Relaxed crystal structures

LaBiMnO6 (P-31c), relaxed in r2SCAN:
{"group": "P-31c", "cell": {"a": 5.267, "c": 10.381}, "sites": [["La", "2b", 0, 0, 0], ["Bi", "2c", "1/3", "2/3", 0.25], ["Mn", "2d", "2/3", "1/3", 0.25], ["O", "12i", 0.3837, 0.0285, 0.1436]]}

KBiIrO6 (Imm2), relaxed in r2SCAN:
{"group": "Imm2", "cell": {"a": 7.281, "b": 7.43, "c": 10.491}, "sites": [["K", "2a", 0, 0, 0], ["K", "2b", 0, 0.5, 0.2317], ["Bi", "4d", 0, 0.2497, 0.5827], ["Ir", "4c", 0.2486, 0, 0.3272], ["O", "2a", 0, 0, 0.2752], ["O", "2a", 0, 0, 0.6711], ["O", "2b", 0, 0.5, 0.4931], ["O", "2b", 0, 0.5, 0.8624], ["O", "8e", 0.2103, 0.1856, 0.4487], ["O", "8e", 0.225, 0.314, 0.6992]]}

BiVO4 (P-4), relaxed in r2SCAN:
{"group": "P-4", "cell": {"a": 5.141, "c": 8.865}, "sites": [["V", "1a", 0, 0, 0], ["Bi", "1c", 0.5, 0.5, 0], ["Bi", "2g", 0, 0.5, 0.3243], ["V", "2g", 0, 0.5, 0.693], ["O", "4h", 0.1507, 0.7604, 0.1059], ["O", "4h", 0.6658, 0.749, 0.2133], ["O", "4h", 0.7019, 0.1618, 0.4246]]}

PbBi2V2MoO12 (P-4), relaxed in r2SCAN:
{"group": "P-4", "cell": {"a": 5.234, "c": 8.978}, "sites": [["Mo", "1a", 0, 0, 0], ["Pb", "1c", 0.5, 0.5, 0], ["Bi", "2g", 0, 0.5, 0.3354], ["V", "2g", 0, 0.5, 0.6853], ["O", "4h", 0.1401, 0.7546, 0.1104], ["O", "4h", 0.6736, 0.7717, 0.2196], ["O", "4h", 0.6945, 0.1713, 0.4315]]}

Bi3NbV2O12 (P-4), relaxed in r2SCAN:
{"group": "P-4", "cell": {"a": 5.226, "c": 8.767}, "sites": [["Nb", "1a", 0, 0, 0], ["Bi", "1c", 0.5, 0.5, 0], ["Bi", "2g", 0, 0.5, 0.3209], ["V", "2g", 0, 0.5, 0.6937], ["O", "4h", 0.1615, 0.74, 0.1123], ["O", "4h", 0.6824, 0.7691, 0.2067], ["O", "4h", 0.6901, 0.1683, 0.4246]]}

Bi3GaMo2O12 (P-4), relaxed in r2SCAN:
{"group": "P-4", "cell": {"a": 5.318, "c": 8.993}, "sites": [["Bi", "1a", 0, 0, 0], ["Bi", "2g", 0, 0.5, 0.2804], ["Ga", "1c", 0.5, 0.5, 0], ["Mo", "2g", 0, 0.5, 0.6949], ["O", "4h", 0.1706, 0.249, 0.7916], ["O", "4h", 0.2002, 0.6579, 0.5757], ["O", "4h", 0.2498, 0.3325, 0.1122]]}

Bi3GeVMoO12 (P2), relaxed in r2SCAN:
{"group": "P2", "cell": {"a": 5.117, "b": 8.814, "c": 5.333, "beta": 91.35}, "sites": [["Ge", "1a", 0, 0.0065, 0], ["Bi", "1d", 0.5, 0.9905, 0.5], ["Bi", "1b", 0, 0.3187, 0.5], ["Bi", "1c", 0.5, 0.706, 0], ["Mo", "1c", 0.5, 0.2951, 0], ["V", "1b", 0, 0.69, 0.5], ["O", "2e", 0.1774, 0.1171, 0.7807], ["O", "2e", 0.7567, 0.8931, 0.8437], ["O", "2e", 0.6755, 0.2136, 0.737], ["O", "2e", 0.7473, 0.7899, 0.3353], ["O", "2e", 0.7077, 0.4222, 0.1586], ["O", "2e", 0.1595, 0.5725, 0.3102]]}

Bi3GeVMoO12 (P1), relaxed in r2SCAN:
{"group": "P1", "cell": {"a": 5.061, "b": 8.862, "c": 5.399, "alpha": 88.76, "beta": 91.36, "gamma": 89.83}, "sites": [["Ge", "1a", -0.0065, 0.0035, -0.0084], ["Bi", "1a", 0.5, 0.9942, 0.5013], ["Bi", "1a", 0.0266, 0.3313, 0.5514], ["Bi", "1a", 0.4896, 0.7074, 0.0108], ["Mo", "1a", 0.5273, 0.289, 1.024], ["V", "1a", 0.0027, 0.6944, 0.501], ["O", "1a", 0.1798, 0.1117, 0.7757], ["O", "1a", 0.8005, 0.1141, 0.1899], ["O", "1a", 0.7551, 0.888, 0.8383], ["O", "1a", 0.2377, 0.8939, 0.16], ["O", "1a", 0.6827, 0.2215, 0.7347], ["O", "1a", 0.3229, 0.2121, 0.267], ["O", "1a", 0.74, 0.7888, 0.3374], ["O", "1a", 0.2486, 0.7948, 0.6679], ["O", "1a", 0.7211, 0.4222, 0.1699], ["O", "1a", 0.2999, 0.414, 0.8594], ["O", "1a", 0.1738, 0.5842, 0.3145], ["O", "1a", 0.8551, 0.5682, 0.6897]]}

Bi3VMoSiO12 (P1), relaxed in r2SCAN:
{"group": "P1", "cell": {"a": 4.931, "b": 8.931, "c": 5.467, "alpha": 88.08, "beta": 91.36, "gamma": 89.65}, "sites": [["Si", "1a", 0.9938, 0.0013, 0.9832], ["Bi", "1a", 0.4997, 0.9968, 0.5141], ["Bi", "1a", 0.0395, 0.3345, 0.5708], ["Bi", "1a", 0.4832, 0.7135, 0.0198], ["Mo", "1a", 0.5452, 0.2847, 0.0373], ["V", "1a", 0.0044, 0.696, 0.4997], ["O", "1a", 0.168, 0.0995, 0.778], ["O", "1a", 0.8129, 0.1088, 0.1576], ["O", "1a", 0.7643, 0.895, 0.8462], ["O", "1a", 0.2211, 0.8996, 0.1459], ["O", "1a", 0.6752, 0.2315, 0.7248], ["O", "1a", 0.3336, 0.2089, 0.2743], ["O", "1a", 0.7298, 0.7883, 0.3443], ["O", "1a", 0.2532, 0.7974, 0.6606], ["O", "1a", 0.7412, 0.4179, 0.1768], ["O", "1a", 0.2942, 0.4071, 0.8845], ["O", "1a", 0.1819, 0.5917, 0.311], ["O", "1a", 0.8638, 0.5681, 0.69]]}

Bi3GeVMoO12 (Cc), relaxed in r2SCAN:
{"group": "Cc", "cell": {"a": 16.469, "b": 11.612, "c": 5.184, "beta": 108.64}, "sites": [["Ge", "4a", -0.0031, 0.6256, 0.2432], ["Mo", "4a", 0.3335, 0.6309, 0.5864], ["V", "4a", 0.6689, 0.6289, 0.9299], ["Bi", "4a", 0.1534, 0.6228, 0.902], ["Bi", "4a", 0.5078, 0.6352, 0.2629], ["Bi", "4a", 0.84, 0.6157, 0.5831], ["O", "4a", 0.0442, 0.7011, 0.0273], ["O", "4a", 0.9463, 0.7102, 0.4311], ["O", "4a", 0.0828, 0.551, 0.4783], ["O", "4a", 0.9156, 0.5422, 0.0113], ["O", "4a", 0.3831, 0.7082, 0.3755], ["O", "4a", 0.2821, 0.7054, 0.79], ["O", "4a", 0.415, 0.5454, 0.8087], ["O", "4a", 0.2542, 0.5426, 0.3641], ["O", "4a", 0.7148, 0.7145, 0.7525], ["O", "4a", 0.6199, 0.7041, 0.1412], ["O", "4a", 0.7497, 0.5454, 0.1377], ["O", "4a", 0.5878, 0.5538, 0.7]]}

Bi3GeVMoO12 (Fdd2), relaxed in r2SCAN:
{"group": "Fdd2", "cell": {"a": 10.128, "b": 6.616, "c": 31.959}, "sites": [["Ge", "8a", 0, 0, 0.0009], ["Mo", "8a", 0, 0, 0.334], ["V", "8a", 0, 0, 0.6666], ["Bi", "8a", 0, 0, 0.176], ["Bi", "8a", 0, 0, 0.4949], ["Bi", "8a", 0, 0, 0.8258], ["O", "16b", 0.0953, 0.1737, 0.0294], ["O", "16b", 0.9094, 0.1798, 0.9717], ["O", "16b", 0.1019, 0.1572, 0.3638], ["O", "16b", 0.9112, 0.1781, 0.3029], ["O", "16b", 0.0868, 0.1814, 0.6966], ["O", "16b", 0.901, 0.1437, 0.6371]]}
